Relaxed crystal structures

Sc5GaTe4 (I4/m), relaxed in r2SCAN+rVV10:
{"group": "I4/m", "cell": {"a": 9.2, "c": 5.782}, "sites": [["Sc", "2a", 0, 0, 0], ["Sc", "8h", 0.2261, 0.4053, 0], ["Ga", "2b", 0, 0, 0.5], ["Te", "8h", 0.0927, 0.6956, 0]]}

Sc3In2Te6 (C2/m), relaxed in r2SCAN+rVV10:
{"group": "C2/m", "cell": {"a": 7.225, "b": 12.505, "c": 7.883, "beta": 107.98}, "sites": [["Sc", "2a", 0, 0, 0], ["Sc", "4g", 0, 0.3307, 0], ["In", "4h", 0, 0.1662, 0.5], ["Te", "4i", 0.2581, 0, 0.7804], ["Te", "8j", 0.2416, 0.1671, 0.2246]]}

Sc3In2Te6 (C2/m), relaxed in r2SCAN:
{"group": "C2/m", "cell": {"a": 7.277, "b": 12.601, "c": 7.954, "beta": 107.96}, "sites": [["Sc", "2a", 0, 0, 0], ["Sc", "4g", 0, 0.3309, 0], ["In", "4h", 0, 0.1662, 0.5], ["Te", "4i", 0.258, 0, 0.7835], ["Te", "8j", 0.2401, 0.1677, 0.2217]]}

Sc3AsTe2 (C2/m), relaxed in r2SCAN+rVV10:
{"group": "C2/m", "cell": {"a": 6.999, "b": 12.099, "c": 7.071, "beta": 109.28}, "sites": [["Sc", "4i", 0.2857, 0, 0.783], ["Sc", "8j", 0.2462, 0.3216, 0.7774], ["As", "4g", 0, 0.3318, 0], ["Te", "2a", 0, 0, 0], ["Te", "2d", 0, 0.5, 0.5], ["Te", "4h", 0, 0.1596, 0.5]]}

Sc3AsTe2 (R-3m), relaxed in r2SCAN+rVV10:
{"group": "R-3m", "cell": {"a": 4.002, "c": 30.437}, "sites": [["Sc", "3a", 0, 0, 0], ["Sc", "6c", 0, 0, 0.1205], ["As", "3b", 0, 0, 0.5], ["Te", "6c", 0, 0, 0.2749]]}

Sc4GaTe (Pnma), relaxed in r2SCAN+rVV10:
{"group": "Pnma", "cell": {"a": 7.614, "b": 4.009, "c": 17.328}, "sites": [["Sc", "4c", 0.0089, 0.25, 0.0646], ["Sc", "4c", 0.3558, 0.25, 0.9468], ["Sc", "4c", 0.3697, 0.25, 0.1493], ["Sc", "4c", 0.4475, 0.25, 0.7092], ["Ga", "4c", 0.2399, 0.25, 0.5537], ["Te", "4c", 0.2464, 0.25, 0.3111]]}

Sc4GaTe (P4/nmm), relaxed in r2SCAN+rVV10:
{"group": "P4/nmm", "origin": 2, "cell": {"a": 4.142, "c": 15.288}, "sites": [["Sc", "4f", 0.75, 0.25, 0.2378], ["Sc", "2c", 0.25, 0.25, 0.9277], ["Sc", "2c", 0.25, 0.25, 0.4275], ["Ga", "2c", 0.25, 0.25, 0.1125], ["Te", "2c", 0.25, 0.25, 0.6171]]}

LaSc2Te4 (Cmcm), relaxed in r2SCAN+rVV10:
{"group": "Cmcm", "cell": {"a": 4.253, "b": 13.707, "c": 14.364}, "sites": [["La", "4c", 0, 0.1206, 0.25], ["Sc", "8f", 0, 0.371, 0.063], ["Te", "4a", 0, 0, 0], ["Te", "4c", 0, 0.4459, 0.25], ["Te", "8f", 0, 0.2694, 0.6153]]}

LaSc2Te4 (Pnma), relaxed in r2SCAN+rVV10:
{"group": "Pnma", "cell": {"a": 13.031, "b": 4.184, "c": 15.236}, "sites": [["La", "4c", 0.7627, 0.25, 0.6757], ["Sc", "4c", 0.4124, 0.25, 0.091], ["Sc", "4c", 0.4481, 0.25, 0.6117], ["Te", "4c", 0.2008, 0.25, 0.1602], ["Te", "4c", 0.1265, 0.25, 0.4629], ["Te", "4c", 0.5336, 0.25, 0.786], ["Te", "4c", 0.4004, 0.25, 0.426]]}

Sc4SbTe4 (C2/m), relaxed in r2SCAN+rVV10:
{"group": "C2/m", "cell": {"a": 13.722, "b": 4.116, "c": 10.125, "beta": 120}, "sites": [["Sc", "4i", 0.1982, 0, 0.3042], ["Sc", "4i", 0.4022, 0, 0.0987], ["Sb", "2a", 0, 0, 0], ["Te", "4i", 0.1978, 0, 0.7967], ["Te", "4i", 0.4015, 0, 0.5982]]}
